Relaxed surfaces of U2Os3Al (R-3m)

Miller indices refer to the conventional cell with roughly a = 5.6 Å, c = 11.6 Å. A slab's termination, or an adsorbate's site, needn't be the most stable one. Unless it was free, the lattice is the bulk crystal's, which may come from another functional.

A (0001) slab (12 Al, 36 Os and 24 U atoms, net moment 0.9 μB), relaxed in r2SCAN with the first 28 atoms held:
72
Lattice="9.6432 0 0 0 11.1255 0 0 0 27.0187" pbc="T T F"
Al 7.996 2.788 11.576
Al 3.174 5.556 11.576
Al 7.996 8.351 11.576
Al 3.174 11.119 11.576
U 9.602 0.01 12.125
U 4.78 2.771 12.125
U 9.602 5.573 12.125
U 4.78 8.334 12.125
Os 4.761 0.013 13.509
Os 2.35 1.391 13.509
Os 7.172 1.391 13.509
Os 9.583 2.768 13.509
Os 2.35 4.172 13.509
Os 7.172 4.172 13.509
Os 4.761 5.576 13.509
Os 2.35 6.953 13.509
Os 7.172 6.953 13.509
Os 9.583 8.331 13.509
Os 2.35 9.735 13.509
Os 7.172 9.735 13.509
U 9.564 0.01 14.893
U 4.742 2.771 14.893
U 9.564 5.573 14.893
U 4.742 8.334 14.893
Al 1.527 2.788 15.442
Al 6.348 5.556 15.442
Al 1.527 8.351 15.442
Al 6.348 11.119 15.442
Al 9.597 0.039 7.713
Al 4.81 8.318 7.715
U 6.355 0.011 8.407
U 6.485 5.534 8.449
U 1.61 8.421 8.398
U 1.619 2.828 8.472
Os 8.923 1.557 9.602
Os 6.377 2.6 9.634
Os 1.539 5.448 9.64
Os 3.806 6.971 9.596
Os 6.451 8.114 9.628
Os 8.646 9.805 9.635
Os 1.607 11.021 9.639
Os 3.89 1.566 9.716
Os 4.196 4.25 9.65
Os 8.718 4.323 9.682
Os 9.039 7.022 9.665
Os 4.147 9.816 9.666
U 6.438 0.009 11.119
U 6.363 5.567 11.138
U 1.553 8.357 11.128
U 1.562 2.784 11.152
U 7.906 2.772 15.9
U 3.148 5.55 15.891
U 7.981 8.34 15.881
U 3.138 11.123 15.867
Os 0.81 1.215 17.303
Os 5.626 9.584 17.336
Os 7.966 0.181 17.385
Os 5.42 1.225 17.417
Os 3.094 2.885 17.38
Os 0.554 4.091 17.353
Os 5.698 4.102 17.384
Os 7.893 5.792 17.391
Os 0.894 6.936 17.423
Os 5.305 6.884 17.354
Os 3.161 8.459 17.379
Os 0.504 9.657 17.369
U 3.082 11.079 18.547
U 7.989 2.771 18.612
U 3.091 5.486 18.621
U 7.859 8.373 18.57
Al 4.747 2.742 19.306
Al 9.534 5.589 19.304

A (0001) slab (12 Al, 36 Os and 24 U atoms, net moment 0.8 μB), relaxed in r2SCAN with the first 42 atoms held:
72
Lattice="9.6432 0 0 0 11.1255 0 0 0 27.0187" pbc="T T F"
Al 9.597 0.039 6.463
Al 4.81 8.318 6.465
U 1.61 8.421 7.148
U 6.355 0.011 7.157
U 1.619 2.828 7.222
U 6.485 5.534 7.199
Os 3.806 6.971 8.346
Os 8.923 1.557 8.352
Os 6.377 2.6 8.384
Os 4.196 4.25 8.4
Os 8.718 4.323 8.432
Os 1.539 5.448 8.39
Os 9.039 7.022 8.415
Os 6.451 8.114 8.378
Os 4.147 9.816 8.416
Os 8.646 9.805 8.385
Os 1.607 11.021 8.389
Os 3.89 1.566 8.466
U 6.438 0.009 9.869
U 1.562 2.784 9.902
U 6.363 5.567 9.888
U 1.553 8.357 9.878
Al 7.996 2.788 10.326
Al 3.174 5.556 10.326
Al 7.996 8.351 10.326
Al 3.174 11.119 10.326
U 9.602 0.01 10.875
U 4.78 2.771 10.875
U 9.602 5.573 10.875
U 4.78 8.334 10.875
Os 4.761 0.013 12.259
Os 2.35 1.391 12.259
Os 7.172 1.391 12.259
Os 9.583 2.768 12.259
Os 2.35 4.172 12.259
Os 7.172 4.172 12.259
Os 4.761 5.576 12.259
Os 2.35 6.953 12.259
Os 7.172 6.953 12.259
Os 9.583 8.331 12.259
Os 2.35 9.735 12.259
Os 7.172 9.735 12.259
U 9.581 0.02 13.629
U 4.76 8.332 13.634
U 4.737 2.743 13.773
U 9.567 5.559 13.774
Al 1.512 2.762 14.205
Al 6.342 5.562 14.203
Al 1.55 8.353 14.212
Al 6.365 11.087 14.208
U 3.144 5.543 14.639
U 8.01 8.336 14.632
U 3.143 11.105 14.62
U 7.894 2.751 14.654
Os 0.732 1.191 16.033
Os 3.073 2.852 16.147
Os 0.541 4.066 16.12
Os 5.68 4.081 16.141
Os 5.268 6.875 16.092
Os 0.462 9.629 16.124
Os 5.575 9.574 16.096
Os 7.931 0.138 16.186
Os 5.427 1.188 16.194
Os 7.871 5.774 16.162
Os 0.896 6.921 16.193
Os 3.138 8.479 16.165
U 7.796 8.352 17.334
U 3 11.099 17.303
U 7.967 2.743 17.381
U 3.085 5.486 17.385
Al 4.73 2.721 18.065
Al 9.519 5.57 18.064

A (0001) slab with S added as an adsorbate (12 Al, 36 Os, 1 S and 24 U atoms, net moment 0.7 μB), relaxed in r2SCAN with the first 42 atoms held:
73
Lattice="9.6432 0 0 0 11.1255 0 0 0 27.0187" pbc="T T F"
Al 9.597 0.039 6.463
Al 4.81 8.318 6.465
U 1.61 8.421 7.148
U 6.355 0.011 7.157
U 1.619 2.828 7.222
U 6.485 5.534 7.199
Os 3.806 6.971 8.346
Os 8.923 1.557 8.352
Os 6.377 2.6 8.384
Os 4.196 4.25 8.4
Os 8.718 4.323 8.432
Os 1.539 5.448 8.39
Os 9.039 7.022 8.415
Os 6.451 8.114 8.378
Os 4.147 9.816 8.416
Os 8.646 9.805 8.385
Os 1.607 11.021 8.389
Os 3.89 1.566 8.466
U 6.438 0.009 9.869
U 1.562 2.784 9.902
U 6.363 5.567 9.888
U 1.553 8.357 9.878
Al 7.996 2.788 10.326
Al 3.174 5.556 10.326
Al 7.996 8.351 10.326
Al 3.174 11.119 10.326
U 9.602 0.01 10.875
U 4.78 2.771 10.875
U 9.602 5.573 10.875
U 4.78 8.334 10.875
Os 4.761 0.013 12.259
Os 2.35 1.391 12.259
Os 7.172 1.391 12.259
Os 9.583 2.768 12.259
Os 2.35 4.172 12.259
Os 7.172 4.172 12.259
Os 4.761 5.576 12.259
Os 2.35 6.953 12.259
Os 7.172 6.953 12.259
Os 9.583 8.331 12.259
Os 2.35 9.735 12.259
Os 7.172 9.735 12.259
U 4.763 8.34 13.6
U 9.573 0.02 13.728
U 4.749 2.754 13.743
U 9.576 5.569 13.738
Al 1.525 2.776 14.193
Al 6.367 5.573 14.2
Al 1.551 8.358 14.192
Al 6.351 11.107 14.195
U 3.156 5.557 14.624
U 7.953 2.722 14.681
U 8.027 8.377 14.669
U 3.094 11.119 14.656
Os 3.107 2.916 16.147
Os 0.585 4.088 16.134
Os 5.722 4.13 16.142
Os 7.944 5.778 16.14
Os 5.372 6.928 16.104
Os 3.231 8.498 16.098
Os 5.699 9.588 16.109
Os 7.897 0.127 16.233
Os 0.892 1.346 16.203
Os 5.463 1.275 16.161
Os 0.921 6.96 16.186
Os 0.679 9.588 16.265
U 3.163 5.551 17.332
U 7.863 8.308 17.431
U 3.262 11.069 17.371
U 7.99 2.862 17.457
S 9.567 11.12 17.851
Al 4.776 2.779 18.066
Al 9.59 5.618 18.073

A (0001) slab with S added as an adsorbate (12 Al, 36 Os, 1 S and 24 U atoms, net moment 1 μB), relaxed in r2SCAN with the first 42 atoms held:
73
Lattice="9.6432 0 0 0 11.1255 0 0 0 27.0187" pbc="T T F"
Al 9.597 0.039 6.463
Al 4.81 8.318 6.465
U 1.61 8.421 7.148
U 6.355 0.011 7.157
U 1.619 2.828 7.222
U 6.485 5.534 7.199
Os 3.806 6.971 8.346
Os 8.923 1.557 8.352
Os 6.377 2.6 8.384
Os 4.196 4.25 8.4
Os 8.718 4.323 8.432
Os 1.539 5.448 8.39
Os 9.039 7.022 8.415
Os 6.451 8.114 8.378
Os 4.147 9.816 8.416
Os 8.646 9.805 8.385
Os 1.607 11.021 8.389
Os 3.89 1.566 8.466
U 6.438 0.009 9.869
U 1.562 2.784 9.902
U 6.363 5.567 9.888
U 1.553 8.357 9.878
Al 7.996 2.788 10.326
Al 3.174 5.556 10.326
Al 7.996 8.351 10.326
Al 3.174 11.119 10.326
U 9.602 0.01 10.875
U 4.78 2.771 10.875
U 9.602 5.573 10.875
U 4.78 8.334 10.875
Os 4.761 0.013 12.259
Os 2.35 1.391 12.259
Os 7.172 1.391 12.259
Os 9.583 2.768 12.259
Os 2.35 4.172 12.259
Os 7.172 4.172 12.259
Os 4.761 5.576 12.259
Os 2.35 6.953 12.259
Os 7.172 6.953 12.259
Os 9.583 8.331 12.259
Os 2.35 9.735 12.259
Os 7.172 9.735 12.259
U 9.562 0.013 13.577
U 4.774 8.329 13.568
U 9.568 5.546 13.677
U 4.744 2.736 13.772
Al 1.524 2.756 14.198
Al 6.349 5.541 14.19
Al 6.367 11.08 14.192
Al 1.563 8.348 14.319
U 7.914 2.738 14.634
U 3.152 5.543 14.662
U 8.035 8.301 14.651
U 3.14 11.1 14.655
Os 0.795 1.133 16.013
Os 7.969 0.042 16.137
Os 0.562 4.027 16.114
Os 5.679 4.062 16.145
Os 5.287 6.8 16.112
Os 5.534 9.569 16.068
Os 5.425 1.153 16.185
Os 3.072 2.822 16.162
Os 7.856 5.727 16.16
Os 0.822 6.771 16.23
Os 3.271 8.375 16.285
Os 0.454 9.669 16.272
U 7.971 2.611 17.318
U 3.047 0.02 17.441
U 7.699 8.252 17.373
U 3.074 5.378 17.478
S 1.557 8.373 17.856
Al 4.77 2.694 18.071
Al 9.403 5.37 18.104

A (0001) slab (12 Al, 36 Os and 24 U atoms, net moment 0.8 μB), relaxed in r2SCAN with the first 42 atoms held:
72
Lattice="9.6432 0 0 0 11.1255 0 0 0 27.0187" pbc="T T F"
Al 9.597 0.039 6.463
Al 4.81 8.318 6.465
U 1.61 8.421 7.148
U 6.355 0.011 7.157
U 1.619 2.828 7.222
U 6.485 5.534 7.199
Os 3.806 6.971 8.346
Os 8.923 1.557 8.352
Os 6.377 2.6 8.384
Os 4.196 4.25 8.4
Os 8.718 4.323 8.432
Os 1.539 5.448 8.39
Os 9.039 7.022 8.415
Os 6.451 8.114 8.378
Os 4.147 9.816 8.416
Os 8.646 9.805 8.385
Os 1.607 11.021 8.389
Os 3.89 1.566 8.466
U 6.438 0.009 9.869
U 1.562 2.784 9.902
U 6.363 5.567 9.888
U 1.553 8.357 9.878
Al 7.996 2.788 10.326
Al 3.174 5.556 10.326
Al 7.996 8.351 10.326
Al 3.174 11.119 10.326
U 9.602 0.01 10.875
U 4.78 2.771 10.875
U 9.602 5.573 10.875
U 4.78 8.334 10.875
Os 4.761 0.013 12.259
Os 2.35 1.391 12.259
Os 7.172 1.391 12.259
Os 9.583 2.768 12.259
Os 2.35 4.172 12.259
Os 7.172 4.172 12.259
Os 4.761 5.576 12.259
Os 2.35 6.953 12.259
Os 7.172 6.953 12.259
Os 9.583 8.331 12.259
Os 2.35 9.735 12.259
Os 7.172 9.735 12.259
U 9.583 0.014 13.63
U 4.758 8.33 13.644
U 4.75 2.754 13.768
U 9.577 5.564 13.773
Al 1.527 2.769 14.206
Al 6.357 5.57 14.204
Al 1.559 8.357 14.209
Al 6.372 11.098 14.208
U 3.155 0.002 14.625
U 7.927 2.755 14.65
U 3.153 5.545 14.645
U 8.014 8.358 14.633
Os 8.011 0.155 16.139
Os 0.833 1.206 16.074
Os 0.587 4.052 16.145
Os 5.728 4.097 16.146
Os 7.932 5.778 16.146
Os 5.341 6.9 16.104
Os 3.199 8.492 16.13
Os 5.677 9.577 16.104
Os 0.55 9.65 16.138
Os 5.457 1.216 16.187
Os 3.109 2.887 16.153
Os 0.932 6.925 16.185
U 7.91 8.362 17.33
U 3.117 11.078 17.309
U 8.009 2.738 17.375
U 3.155 5.524 17.375
Al 4.772 2.743 18.067
Al 9.574 5.574 18.065
